Relaxed structures from a DFT study of Al at the Σ27 (115)[1-10] symmetric tilt grain boundary in fcc Cu

They can include metastable forms and reference structures, such as a clean host or a free molecule. Learned potentials proposed many of the starting structures, and made any amorphous part.

A periodic cell (AlCu215), relaxed in r2SCAN with the first 30 atoms held:
216
Lattice="7.5851 0 0 0 13.1378 0 0 0 24.9664" pbc="T T T"
Cu 0 7.559 0.283
Cu 2.528 7.559 0.283
Cu 5.057 7.559 0.283
Cu 1.264 2.945 0.716
Cu 3.793 2.945 0.716
Cu 6.321 2.945 0.716
Cu 1.264 5.498 1.005
Cu 3.793 5.498 1.005
Cu 6.321 5.498 1.005
Cu 0 10.713 0.956
Cu 2.528 10.713 0.956
Cu 5.057 10.713 0.956
Cu 1.264 12.79 1.396
Cu 3.793 12.79 1.396
Cu 6.321 12.79 1.396
Cu 1.264 6.221 23.57
Cu 3.793 6.221 23.57
Cu 6.321 6.221 23.57
Cu 0 4.144 24.01
Cu 2.528 4.144 24.01
Cu 5.057 4.144 24.01
Cu 1.264 12.067 23.961
Cu 3.793 12.067 23.961
Cu 6.321 12.067 23.961
Cu 1.264 9.514 24.25
Cu 3.793 9.514 24.25
Cu 6.321 9.514 24.25
Cu 0 0.99 24.683
Cu 2.528 0.99 24.683
Cu 5.057 0.99 24.683
Cu 1.262 8.718 2.034
Cu 3.79 8.717 2.036
Cu 6.319 8.718 2.035
Cu 0.003 1.59 2.288
Cu 2.531 1.59 2.288
Cu 5.06 1.59 2.288
Cu 2.526 4.089 2.633
Cu 5.055 4.089 2.633
Cu 7.583 4.088 2.633
Cu 2.522 6.68 3.007
Cu 5.051 6.68 3.007
Cu 7.579 6.679 3.006
Cu 1.263 10.97 3.088
Cu 3.791 10.97 3.086
Cu 6.32 10.971 3.088
Cu 1.266 0.127 3.816
Cu 3.794 0.128 3.815
Cu 6.322 0.128 3.816
Cu 1.261 2.541 4.234
Cu 3.789 2.541 4.233
Cu 6.318 2.541 4.234
Cu 2.522 9.141 4.174
Cu 5.051 9.142 4.174
Cu 7.579 9.14 4.173
Cu 1.256 4.977 4.602
Cu 3.785 4.978 4.601
Cu 6.313 4.978 4.603
Cu 1.252 7.338 5.24
Cu 3.78 7.338 5.24
Cu 6.308 7.339 5.24
Cu 2.526 11.622 5.162
Cu 5.052 11.622 5.161
Cu 7.581 11.622 5.163
Cu 2.523 0.9 5.811
Cu 5.049 0.901 5.811
Cu 7.578 0.902 5.81
Cu 2.518 3.286 6.238
Cu 5.046 3.287 6.238
Cu 7.575 3.287 6.241
Cu 1.253 9.857 6.247
Cu 3.782 9.857 6.246
Cu 6.311 9.857 6.247
Cu 2.512 5.673 6.667
Cu 5.041 5.674 6.667
Cu 7.569 5.675 6.666
Cu 1.26 12.369 7.242
Cu 3.784 12.372 7.245
Cu 6.306 12.368 7.241
Cu 2.511 8.088 7.325
Cu 5.038 8.089 7.325
Cu 7.567 8.088 7.325
Cu 1.256 1.598 7.877
Cu 3.779 1.593 7.878
Cu 6.302 1.598 7.877
Cu 1.246 4.033 8.243
Cu 3.775 4.032 8.242
Cu 6.304 4.034 8.242
Cu 2.518 10.565 8.323
Cu 5.038 10.564 8.324
Cu 7.57 10.559 8.324
Cu 1.242 6.441 8.666
Cu 3.77 6.442 8.666
Cu 6.299 6.442 8.666
Cu 1.246 8.727 9.408
Cu 3.772 8.731 9.41
Cu 6.299 8.727 9.408
Cu 2.526 13.023 9.494
Cu 5.032 13.022 9.493
Al 7.57 13.023 9.503
Cu 2.515 2.488 9.848
Cu 5.035 2.487 9.847
Cu 7.568 2.498 9.852
Cu 2.504 4.978 10.191
Cu 5.032 4.978 10.191
Cu 7.561 4.983 10.193
Cu 1.254 10.965 10.477
Cu 3.775 10.97 10.477
Cu 6.296 10.964 10.478
Cu 1.244 6.906 11.096
Cu 3.772 6.905 11.095
Cu 6.299 6.907 11.096
Cu 1.257 1.1 11.497
Cu 3.778 1.092 11.493
Cu 6.299 1.098 11.497
Cu 2.507 8.973 11.549
Cu 5.033 8.974 11.55
Cu 7.563 8.976 11.546
Cu 1.24 3.638 11.771
Cu 3.768 3.631 11.768
Cu 6.295 3.637 11.77
Cu 2.513 12.168 12.21
Cu 5.035 12.168 12.21
Cu 7.568 12.169 12.206
Cu 2.511 5.578 12.778
Cu 5.037 5.578 12.778
Cu 7.566 5.581 12.778
Cu 1.24 10.204 13.198
Cu 3.768 10.203 13.2
Cu 6.297 10.205 13.198
Cu 2.505 2.461 13.459
Cu 5.032 2.461 13.459
Cu 7.561 2.457 13.454
Cu 1.249 7.639 13.503
Cu 3.777 7.638 13.503
Cu 6.305 7.64 13.502
Cu 1.244 0.375 13.887
Cu 3.773 0.378 13.887
Cu 6.301 0.375 13.887
Cu 1.245 4.447 14.544
Cu 3.775 4.447 14.546
Cu 6.304 4.446 14.544
Cu 2.504 11.566 14.769
Cu 5.031 11.566 14.769
Cu 7.561 11.566 14.769
Cu 2.512 9.068 15.119
Cu 5.041 9.068 15.119
Cu 7.569 9.069 15.119
Cu 2.515 6.482 15.503
Cu 5.044 6.482 15.504
Cu 7.572 6.483 15.504
Cu 1.242 2.184 15.585
Cu 3.771 2.184 15.587
Cu 6.299 2.184 15.585
Cu 1.238 13.024 16.305
Cu 3.766 13.023 16.305
Cu 6.295 13.024 16.305
Cu 2.514 4.01 16.676
Cu 5.043 4.01 16.676
Cu 7.571 4.01 16.676
Cu 1.247 10.616 16.72
Cu 3.775 10.615 16.721
Cu 6.303 10.616 16.72
Cu 1.254 8.182 17.091
Cu 3.782 8.181 17.09
Cu 6.311 8.182 17.09
Cu 2.509 1.523 17.659
Cu 5.038 1.522 17.658
Cu 7.566 1.522 17.658
Cu 1.258 5.821 17.725
Cu 3.786 5.821 17.725
Cu 6.315 5.821 17.725
Cu 2.511 12.248 18.303
Cu 5.039 12.248 18.302
Cu 7.568 12.247 18.303
Cu 1.254 3.289 18.737
Cu 3.783 3.289 18.737
Cu 6.311 3.289 18.736
Cu 2.519 9.864 18.727
Cu 5.047 9.864 18.726
Cu 7.575 9.863 18.725
Cu 2.526 7.479 19.153
Cu 5.055 7.479 19.153
Cu 7.583 7.479 19.153
Cu 1.25 0.767 19.738
Cu 3.779 0.767 19.737
Cu 6.307 0.767 19.737
Cu 2.527 5.062 19.801
Cu 5.056 5.062 19.801
Cu 7.584 5.062 19.801
Cu 1.255 11.546 20.367
Cu 3.783 11.546 20.367
Cu 6.312 11.546 20.366
Cu 1.262 9.111 20.73
Cu 3.791 9.111 20.731
Cu 6.319 9.111 20.73
Cu 2.523 2.573 20.799
Cu 5.051 2.573 20.799
Cu 7.579 2.573 20.799
Cu 1.271 6.701 21.149
Cu 3.799 6.701 21.148
Cu 6.328 6.701 21.148
Cu 1.265 4.406 21.878
Cu 3.793 4.406 21.878
Cu 6.321 4.406 21.878
Cu 2.522 0.108 21.966
Cu 5.05 0.107 21.966
Cu 7.578 0.108 21.966
Cu 2.526 10.655 22.333
Cu 5.054 10.655 22.333
Cu 7.582 10.656 22.333
Cu 0.005 8.16 22.678
Cu 2.533 8.16 22.678
Cu 5.061 8.16 22.678
Cu 1.262 2.149 22.933
Cu 3.79 2.149 22.933
Cu 6.318 2.149 22.933

A periodic cell (AlCu215), relaxed in r2SCAN with the first 30 atoms held:
216
Lattice="7.5851 0 0 0 13.1378 0 0 0 24.9664" pbc="T T T"
Cu 0 7.559 0.283
Cu 2.528 7.559 0.283
Cu 5.057 7.559 0.283
Cu 1.264 2.945 0.716
Cu 3.793 2.945 0.716
Cu 6.321 2.945 0.716
Cu 1.264 5.498 1.005
Cu 3.793 5.498 1.005
Cu 6.321 5.498 1.005
Cu 0 10.713 0.956
Cu 2.528 10.713 0.956
Cu 5.057 10.713 0.956
Cu 1.264 12.79 1.396
Cu 3.793 12.79 1.396
Cu 6.321 12.79 1.396
Cu 1.264 6.221 23.57
Cu 3.793 6.221 23.57
Cu 6.321 6.221 23.57
Cu 0 4.144 24.01
Cu 2.528 4.144 24.01
Cu 5.057 4.144 24.01
Cu 1.264 12.067 23.961
Cu 3.793 12.067 23.961
Cu 6.321 12.067 23.961
Cu 1.264 9.514 24.25
Cu 3.793 9.514 24.25
Cu 6.321 9.514 24.25
Cu 0 0.99 24.683
Cu 2.528 0.99 24.683
Cu 5.057 0.99 24.683
Cu 1.262 8.72 2.033
Cu 3.79 8.719 2.033
Cu 6.319 8.72 2.033
Cu 0.003 1.591 2.287
Cu 2.531 1.591 2.287
Cu 5.059 1.591 2.288
Cu 2.526 4.09 2.634
Cu 5.055 4.09 2.634
Cu 7.583 4.089 2.634
Cu 2.522 6.68 3.004
Cu 5.051 6.681 3.004
Cu 7.579 6.681 3.004
Cu 1.263 10.973 3.088
Cu 3.791 10.973 3.087
Cu 6.32 10.973 3.087
Cu 1.265 0.131 3.815
Cu 3.793 0.13 3.814
Cu 6.321 0.131 3.815
Cu 1.261 2.544 4.235
Cu 3.789 2.544 4.234
Cu 6.318 2.544 4.234
Cu 2.522 9.143 4.169
Cu 5.051 9.143 4.17
Cu 7.579 9.143 4.169
Cu 1.257 4.98 4.603
Cu 3.784 4.981 4.602
Cu 6.314 4.981 4.602
Cu 1.251 7.34 5.236
Cu 3.779 7.34 5.236
Cu 6.308 7.34 5.237
Cu 2.524 11.628 5.161
Cu 5.053 11.627 5.16
Cu 7.581 11.628 5.161
Cu 2.521 0.907 5.809
Cu 5.05 0.907 5.807
Cu 7.578 0.908 5.809
Cu 2.517 3.294 6.24
Cu 5.045 3.294 6.238
Cu 7.574 3.294 6.24
Cu 1.253 9.859 6.237
Cu 3.781 9.859 6.237
Cu 6.31 9.86 6.238
Cu 2.512 5.681 6.668
Cu 5.041 5.68 6.667
Cu 7.569 5.681 6.669
Cu 1.254 12.381 7.238
Cu 3.784 12.381 7.237
Cu 6.31 12.382 7.236
Cu 2.51 8.095 7.32
Cu 5.038 8.094 7.318
Cu 7.567 8.095 7.32
Cu 1.249 1.606 7.869
Cu 3.78 1.607 7.868
Cu 6.303 1.608 7.867
Cu 1.246 4.045 8.246
Cu 3.775 4.044 8.244
Cu 6.302 4.045 8.244
Cu 2.512 10.579 8.307
Cu 5.041 10.578 8.306
Cu 7.569 10.579 8.307
Cu 1.241 6.455 8.668
Cu 3.77 6.454 8.668
Cu 6.297 6.454 8.668
Cu 1.242 8.748 9.398
Cu 3.771 8.747 9.397
Cu 6.298 8.748 9.397
Cu 2.519 13.035 9.457
Cu 5.04 13.037 9.462
Cu 7.559 13.033 9.457
Cu 2.517 2.492 9.841
Cu 5.038 2.49 9.839
Cu 7.56 2.491 9.84
Cu 2.504 4.994 10.196
Cu 5.032 4.992 10.196
Cu 7.559 4.994 10.196
Cu 1.246 11.004 10.443
Cu 3.777 11 10.444
Cu 6.299 10.999 10.445
Cu 1.243 6.933 11.095
Cu 3.772 6.932 11.094
Cu 6.3 6.933 11.093
Al 1.245 1.063 11.481
Cu 3.787 1.062 11.471
Cu 6.29 1.06 11.471
Cu 2.505 9.015 11.53
Cu 5.033 9.01 11.531
Cu 7.562 9.015 11.531
Cu 1.238 3.638 11.764
Cu 3.769 3.626 11.762
Cu 6.292 3.625 11.762
Cu 2.513 12.129 12.219
Cu 5.035 12.132 12.216
Cu 7.558 12.129 12.22
Cu 2.511 5.581 12.766
Cu 5.038 5.581 12.764
Cu 7.564 5.581 12.765
Cu 1.239 10.181 13.224
Cu 3.768 10.18 13.222
Cu 6.294 10.181 13.222
Cu 5.032 2.45 13.452
Cu 2.506 2.452 13.455
Cu 7.558 2.451 13.455
Cu 1.249 7.635 13.501
Cu 3.777 7.635 13.501
Cu 6.305 7.637 13.5
Cu 1.244 0.359 13.895
Cu 3.775 0.364 13.881
Cu 6.295 0.363 13.881
Cu 1.246 4.441 14.53
Cu 3.775 4.441 14.53
Cu 6.303 4.441 14.531
Cu 2.504 11.554 14.781
Cu 5.031 11.556 14.777
Cu 7.559 11.554 14.78
Cu 2.511 9.052 15.132
Cu 5.039 9.054 15.132
Cu 7.567 9.052 15.132
Cu 2.515 6.472 15.504
Cu 5.043 6.473 15.502
Cu 7.571 6.472 15.504
Cu 1.243 2.178 15.584
Cu 3.772 2.178 15.58
Cu 6.299 2.177 15.58
Cu 1.239 13.017 16.312
Cu 3.766 13.02 16.304
Cu 6.295 13.019 16.304
Cu 2.515 4.008 16.665
Cu 5.043 4.007 16.664
Cu 7.571 4.008 16.665
Cu 1.246 10.608 16.727
Cu 3.775 10.608 16.727
Cu 6.303 10.608 16.727
Cu 1.253 8.173 17.099
Cu 3.781 8.172 17.099
Cu 6.31 8.172 17.098
Cu 2.511 1.52 17.657
Cu 5.038 1.52 17.655
Cu 7.566 1.52 17.657
Cu 1.258 5.812 17.727
Cu 3.787 5.812 17.728
Cu 6.314 5.812 17.728
Cu 2.512 12.243 18.305
Cu 5.039 12.244 18.303
Cu 7.566 12.243 18.305
Cu 1.254 3.288 18.729
Cu 3.783 3.289 18.73
Cu 6.311 3.289 18.73
Cu 2.518 9.858 18.73
Cu 5.046 9.859 18.731
Cu 7.575 9.858 18.73
Cu 2.526 7.473 19.158
Cu 5.054 7.474 19.158
Cu 7.583 7.472 19.158
Cu 1.251 0.765 19.735
Cu 3.78 0.766 19.736
Cu 6.307 0.766 19.736
Cu 2.527 5.057 19.803
Cu 5.056 5.058 19.804
Cu 7.584 5.057 19.804
Cu 1.255 11.543 20.366
Cu 3.784 11.544 20.368
Cu 6.311 11.544 20.368
Cu 1.262 9.108 20.733
Cu 3.79 9.108 20.733
Cu 6.319 9.109 20.733
Cu 2.523 2.572 20.795
Cu 5.051 2.573 20.796
Cu 7.58 2.572 20.795
Cu 1.271 6.697 21.151
Cu 3.799 6.698 21.151
Cu 6.327 6.698 21.151
Cu 1.264 4.403 21.879
Cu 3.793 4.403 21.88
Cu 6.322 4.403 21.879
Cu 2.522 0.106 21.965
Cu 5.05 0.106 21.965
Cu 7.578 0.106 21.964
Cu 2.525 10.655 22.334
Cu 5.054 10.654 22.334
Cu 7.583 10.655 22.334
Cu 0.004 8.159 22.679
Cu 2.533 8.159 22.679
Cu 5.061 8.159 22.679
Cu 1.262 2.147 22.931
Cu 3.79 2.147 22.932
Cu 6.319 2.147 22.931

A periodic cell (AlCu215), relaxed in r2SCAN with the first 30 atoms held:
216
Lattice="7.5851 0 0 0 13.1378 0 0 0 24.9664" pbc="T T T"
Cu 0 7.559 0.283
Cu 2.528 7.559 0.283
Cu 5.057 7.559 0.283
Cu 1.264 2.945 0.716
Cu 3.793 2.945 0.716
Cu 6.321 2.945 0.716
Cu 1.264 5.498 1.005
Cu 3.793 5.498 1.005
Cu 6.321 5.498 1.005
Cu 0 10.713 0.956
Cu 2.528 10.713 0.956
Cu 5.057 10.713 0.956
Cu 1.264 12.79 1.396
Cu 3.793 12.79 1.396
Cu 6.321 12.79 1.396
Cu 1.264 6.221 23.57
Cu 3.793 6.221 23.57
Cu 6.321 6.221 23.57
Cu 0 4.144 24.01
Cu 2.528 4.144 24.01
Cu 5.057 4.144 24.01
Cu 1.264 12.067 23.961
Cu 3.793 12.067 23.961
Cu 6.321 12.067 23.961
Cu 1.264 9.514 24.25
Cu 3.793 9.514 24.25
Cu 6.321 9.514 24.25
Cu 0 0.99 24.683
Cu 2.528 0.99 24.683
Cu 5.057 0.99 24.683
Cu 1.262 8.719 2.033
Cu 3.79 8.718 2.033
Cu 6.319 8.718 2.033
Cu 0.003 1.589 2.287
Cu 2.531 1.589 2.287
Cu 5.059 1.589 2.288
Cu 2.526 4.088 2.632
Cu 5.055 4.088 2.632
Cu 7.583 4.087 2.633
Cu 2.523 6.679 3.004
Cu 5.051 6.679 3.006
Cu 7.58 6.679 3.004
Cu 1.263 10.971 3.089
Cu 3.791 10.971 3.088
Cu 6.32 10.971 3.089
Cu 1.265 0.128 3.818
Cu 3.792 0.128 3.817
Cu 6.323 0.128 3.818
Cu 1.26 2.539 4.233
Cu 3.788 2.541 4.233
Cu 6.317 2.541 4.233
Cu 2.523 9.139 4.171
Cu 5.051 9.138 4.169
Cu 7.579 9.139 4.171
Cu 1.257 4.976 4.599
Cu 3.785 4.977 4.6
Cu 6.314 4.977 4.6
Cu 1.252 7.335 5.236
Cu 3.781 7.336 5.238
Cu 6.308 7.336 5.238
Cu 2.524 11.623 5.167
Cu 5.052 11.624 5.163
Cu 7.581 11.624 5.167
Cu 2.522 0.901 5.815
Cu 5.05 0.902 5.812
Cu 7.579 0.902 5.815
Cu 2.516 3.286 6.238
Cu 5.045 3.288 6.237
Cu 7.574 3.286 6.238
Cu 1.253 9.852 6.239
Cu 3.784 9.854 6.239
Cu 6.309 9.853 6.238
Cu 2.513 5.673 6.664
Cu 5.041 5.674 6.667
Cu 7.569 5.673 6.664
Cu 1.254 12.375 7.248
Cu 3.785 12.375 7.243
Cu 6.308 12.376 7.243
Cu 2.511 8.086 7.321
Cu 5.039 8.089 7.324
Cu 7.567 8.086 7.321
Cu 1.251 1.594 7.881
Cu 3.78 1.596 7.878
Cu 6.306 1.597 7.877
Cu 1.245 4.029 8.241
Cu 3.772 4.032 8.241
Cu 6.303 4.034 8.24
Cu 2.519 10.565 8.31
Cu 5.042 10.57 8.316
Cu 7.564 10.566 8.31
Cu 1.242 6.436 8.662
Cu 3.769 6.444 8.665
Cu 6.3 6.445 8.666
Cu 1.243 8.722 9.404
Cu 3.776 8.734 9.407
Cu 6.297 8.734 9.408
Cu 2.524 13.04 9.484
Cu 5.041 13.031 9.486
Cu 7.558 13.04 9.484
Cu 2.511 2.484 9.845
Cu 5.039 2.485 9.842
Cu 7.567 2.485 9.845
Cu 2.504 4.976 10.188
Cu 5.032 4.978 10.186
Cu 7.56 4.977 10.188
Al 1.247 10.979 10.473
Cu 3.784 10.984 10.469
Cu 6.295 10.984 10.469
Cu 1.243 6.9 11.094
Cu 3.773 6.902 11.092
Cu 6.296 6.903 11.092
Cu 1.248 1.09 11.484
Cu 3.781 1.097 11.489
Cu 6.301 1.096 11.489
Cu 5.034 8.975 11.549
Cu 2.512 8.962 11.555
Cu 7.557 8.962 11.556
Cu 1.239 3.631 11.762
Cu 3.769 3.631 11.761
Cu 6.295 3.631 11.761
Cu 2.522 12.18 12.217
Cu 5.04 12.174 12.213
Cu 7.558 12.178 12.219
Cu 2.511 5.574 12.774
Cu 5.038 5.574 12.774
Cu 7.566 5.575 12.774
Cu 1.242 10.208 13.198
Cu 3.773 10.204 13.203
Cu 6.295 10.203 13.204
Cu 2.505 2.466 13.456
Cu 5.033 2.472 13.46
Cu 7.561 2.466 13.457
Cu 1.25 7.634 13.504
Cu 3.779 7.636 13.503
Cu 6.305 7.636 13.503
Cu 1.247 0.384 13.889
Cu 3.778 0.387 13.889
Cu 6.301 0.387 13.889
Cu 1.246 4.452 14.546
Cu 3.774 4.453 14.548
Cu 6.303 4.453 14.548
Cu 2.505 11.572 14.769
Cu 5.033 11.573 14.769
Cu 7.561 11.572 14.769
Cu 2.513 9.071 15.116
Cu 5.041 9.069 15.121
Cu 7.57 9.071 15.116
Cu 2.515 6.486 15.507
Cu 5.043 6.487 15.507
Cu 7.572 6.487 15.507
Cu 1.242 2.189 15.587
Cu 3.769 2.189 15.587
Cu 6.298 2.189 15.587
Cu 1.237 13.029 16.306
Cu 3.765 13.028 16.305
Cu 6.294 13.028 16.305
Cu 2.513 4.014 16.678
Cu 5.042 4.014 16.678
Cu 7.57 4.014 16.678
Cu 1.247 10.619 16.718
Cu 3.775 10.619 16.719
Cu 6.304 10.619 16.718
Cu 1.254 8.186 17.09
Cu 3.782 8.186 17.092
Cu 6.312 8.185 17.091
Cu 2.509 1.525 17.66
Cu 5.037 1.525 17.66
Cu 7.565 1.525 17.66
Cu 1.257 5.825 17.727
Cu 3.785 5.824 17.727
Cu 6.314 5.824 17.727
Cu 2.511 12.249 18.302
Cu 5.039 12.25 18.302
Cu 7.567 12.25 18.302
Cu 1.254 3.291 18.738
Cu 3.782 3.291 18.738
Cu 6.31 3.291 18.738
Cu 2.519 9.866 18.726
Cu 5.048 9.867 18.726
Cu 7.576 9.867 18.725
Cu 2.526 7.482 19.154
Cu 5.055 7.482 19.154
Cu 7.583 7.482 19.154
Cu 1.251 0.768 19.738
Cu 3.779 0.768 19.738
Cu 6.307 0.768 19.738
Cu 2.527 5.064 19.801
Cu 5.055 5.064 19.801
Cu 7.583 5.064 19.801
Cu 1.255 11.547 20.366
Cu 3.783 11.548 20.366
Cu 6.311 11.548 20.366
Cu 1.262 9.113 20.731
Cu 3.79 9.113 20.73
Cu 6.319 9.113 20.73
Cu 2.522 2.574 20.8
Cu 5.051 2.573 20.799
Cu 7.579 2.573 20.8
Cu 1.27 6.702 21.149
Cu 3.799 6.702 21.149
Cu 6.327 6.702 21.149
Cu 1.264 4.407 21.878
Cu 3.792 4.407 21.878
Cu 6.32 4.407 21.878
Cu 2.522 0.108 21.966
Cu 5.05 0.108 21.966
Cu 7.578 0.108 21.966
Cu 2.525 10.657 22.333
Cu 5.054 10.656 22.333
Cu 7.582 10.657 22.332
Cu 0.004 8.16 22.678
Cu 2.533 8.16 22.678
Cu 5.061 8.16 22.678
Cu 1.262 2.149 22.933
Cu 3.79 2.15 22.933
Cu 6.319 2.15 22.933

A periodic cell (AlCu215), relaxed in r2SCAN with the first 30 atoms held:
216
Lattice="7.5851 0 0 0 13.1378 0 0 0 24.9664" pbc="T T T"
Cu 0 7.559 0.283
Cu 2.528 7.559 0.283
Cu 5.057 7.559 0.283
Cu 1.264 2.945 0.716
Cu 3.793 2.945 0.716
Cu 6.321 2.945 0.716
Cu 1.264 5.498 1.005
Cu 3.793 5.498 1.005
Cu 6.321 5.498 1.005
Cu 0 10.713 0.956
Cu 2.528 10.713 0.956
Cu 5.057 10.713 0.956
Cu 1.264 12.79 1.396
Cu 3.793 12.79 1.396
Cu 6.321 12.79 1.396
Cu 1.264 6.221 23.57
Cu 3.793 6.221 23.57
Cu 6.321 6.221 23.57
Cu 0 4.144 24.01
Cu 2.528 4.144 24.01
Cu 5.057 4.144 24.01
Cu 1.264 12.067 23.961
Cu 3.793 12.067 23.961
Cu 6.321 12.067 23.961
Cu 1.264 9.514 24.25
Cu 3.793 9.514 24.25
Cu 6.321 9.514 24.25
Cu 0 0.99 24.683
Cu 2.528 0.99 24.683
Cu 5.057 0.99 24.683
Cu 1.262 8.72 2.032
Cu 3.79 8.719 2.032
Cu 6.319 8.72 2.032
Cu 0.002 1.59 2.288
Cu 2.531 1.59 2.288
Cu 5.059 1.59 2.288
Cu 2.526 4.087 2.632
Cu 5.055 4.087 2.633
Cu 7.583 4.087 2.632
Cu 2.523 6.679 3.002
Cu 5.051 6.679 3.002
Cu 7.58 6.679 3.002
Cu 1.262 10.973 3.089
Cu 3.791 10.972 3.089
Cu 6.319 10.973 3.089
Cu 1.263 0.129 3.818
Cu 3.792 0.129 3.819
Cu 6.321 0.129 3.818
Cu 1.26 2.54 4.235
Cu 3.789 2.54 4.235
Cu 6.317 2.54 4.235
Cu 2.522 9.14 4.167
Cu 5.051 9.14 4.167
Cu 7.579 9.14 4.168
Cu 1.257 4.976 4.599
Cu 3.785 4.976 4.599
Cu 6.314 4.976 4.599
Cu 1.252 7.335 5.232
Cu 3.78 7.336 5.233
Cu 6.308 7.335 5.232
Cu 2.523 11.626 5.166
Cu 5.052 11.627 5.166
Cu 7.58 11.626 5.167
Cu 2.52 0.902 5.816
Cu 5.05 0.902 5.816
Cu 7.578 0.901 5.818
Cu 2.516 3.288 6.239
Cu 5.045 3.288 6.24
Cu 7.574 3.287 6.24
Cu 1.253 9.853 6.235
Cu 3.781 9.852 6.232
Cu 6.309 9.853 6.235
Cu 2.513 5.674 6.663
Cu 5.041 5.674 6.663
Cu 7.57 5.673 6.663
Cu 3.782 12.378 7.246
Cu 6.31 12.376 7.25
Cu 2.51 8.087 7.315
Cu 5.038 8.086 7.315
Cu 7.567 8.085 7.313
Cu 1.253 12.375 7.25
Cu 1.248 1.596 7.884
Cu 3.777 1.6 7.878
Cu 6.306 1.597 7.883
Cu 1.244 4.036 8.242
Cu 3.773 4.039 8.241
Cu 6.302 4.036 8.242
Cu 2.514 10.566 8.302
Cu 5.037 10.565 8.301
Cu 7.568 10.563 8.303
Cu 1.241 6.444 8.661
Cu 3.77 6.447 8.662
Cu 6.299 6.445 8.661
Cu 1.241 8.733 9.393
Cu 3.769 8.738 9.395
Cu 6.296 8.733 9.394
Cu 2.513 13.037 9.48
Cu 5.035 13.037 9.48
Cu 7.565 13.033 9.484
Cu 2.51 2.494 9.842
Cu 5.036 2.495 9.842
Cu 7.566 2.494 9.846
Cu 2.502 4.989 10.19
Cu 5.032 4.99 10.189
Cu 7.56 4.99 10.19
Cu 1.256 10.98 10.434
Cu 3.773 10.987 10.447
Cu 6.289 10.978 10.436
Cu 1.241 6.922 11.093
Cu 3.771 6.918 11.091
Cu 6.301 6.923 11.092
Cu 1.256 1.11 11.489
Cu 3.774 1.093 11.482
Cu 6.291 1.109 11.489
Cu 2.508 8.992 11.531
Cu 5.029 8.991 11.532
Cu 7.561 9.004 11.531
Cu 1.238 3.64 11.762
Cu 3.767 3.634 11.757
Cu 6.294 3.641 11.762
Cu 2.514 12.161 12.199
Cu 5.03 12.161 12.199
Al 7.564 12.162 12.188
Cu 2.51 5.582 12.77
Cu 5.036 5.582 12.77
Cu 7.565 5.583 12.771
Cu 1.248 10.184 13.213
Cu 3.767 10.197 13.202
Cu 6.287 10.184 13.213
Cu 2.506 2.476 13.458
Cu 5.03 2.476 13.458
Cu 7.56 2.47 13.456
Cu 1.25 7.639 13.501
Cu 3.777 7.645 13.498
Cu 6.306 7.639 13.502
Cu 1.256 0.387 13.887
Cu 3.773 0.384 13.876
Cu 6.291 0.387 13.888
Cu 1.245 4.457 14.543
Cu 3.774 4.46 14.545
Cu 6.303 4.458 14.544
Cu 2.508 11.569 14.77
Cu 5.029 11.569 14.77
Cu 7.562 11.566 14.772
Cu 2.513 9.067 15.127
Cu 5.038 9.067 15.126
Cu 7.568 9.064 15.126
Cu 2.514 6.489 15.505
Cu 5.043 6.49 15.505
Cu 7.571 6.487 15.508
Cu 1.241 2.191 15.584
Cu 3.771 2.189 15.582
Cu 6.3 2.191 15.585
Cu 1.238 13.029 16.303
Cu 3.767 13.031 16.3
Cu 6.296 13.029 16.303
Cu 2.513 4.015 16.674
Cu 5.042 4.015 16.675
Cu 7.571 4.017 16.675
Cu 1.247 10.619 16.721
Cu 3.775 10.62 16.724
Cu 6.301 10.619 16.72
Cu 1.253 8.185 17.096
Cu 3.781 8.186 17.098
Cu 6.309 8.185 17.096
Cu 2.509 1.527 17.657
Cu 5.038 1.527 17.657
Cu 7.566 1.527 17.659
Cu 1.257 5.824 17.728
Cu 3.785 5.824 17.726
Cu 6.313 5.824 17.728
Cu 7.568 12.25 18.301
Cu 2.511 12.252 18.3
Cu 5.039 12.252 18.3
Cu 1.254 3.292 18.736
Cu 3.782 3.292 18.736
Cu 6.31 3.292 18.736
Cu 2.518 9.868 18.729
Cu 5.047 9.868 18.729
Cu 7.575 9.867 18.726
Cu 2.526 7.482 19.157
Cu 5.054 7.482 19.157
Cu 7.582 7.481 19.157
Cu 1.251 0.769 19.736
Cu 3.779 0.77 19.736
Cu 6.307 0.769 19.736
Cu 2.527 5.064 19.802
Cu 5.055 5.064 19.802
Cu 7.583 5.064 19.803
Cu 1.255 11.548 20.366
Cu 3.783 11.549 20.366
Cu 6.311 11.548 20.365
Cu 1.261 9.113 20.732
Cu 3.79 9.113 20.732
Cu 6.319 9.113 20.731
Cu 2.522 2.574 20.798
Cu 5.051 2.574 20.798
Cu 7.579 2.574 20.799
Cu 1.27 6.701 21.15
Cu 3.798 6.702 21.15
Cu 6.327 6.702 21.15
Cu 1.264 4.406 21.879
Cu 3.792 4.406 21.878
Cu 6.321 4.406 21.879
Cu 2.522 0.109 21.965
Cu 5.05 0.109 21.965
Cu 7.578 0.108 21.965
Cu 2.525 10.657 22.333
Cu 5.054 10.657 22.332
Cu 7.582 10.657 22.332
Cu 0.004 8.16 22.679
Cu 2.533 8.161 22.679
Cu 5.061 8.16 22.678
Cu 1.262 2.149 22.933
Cu 3.79 2.149 22.933
Cu 6.319 2.149 22.933
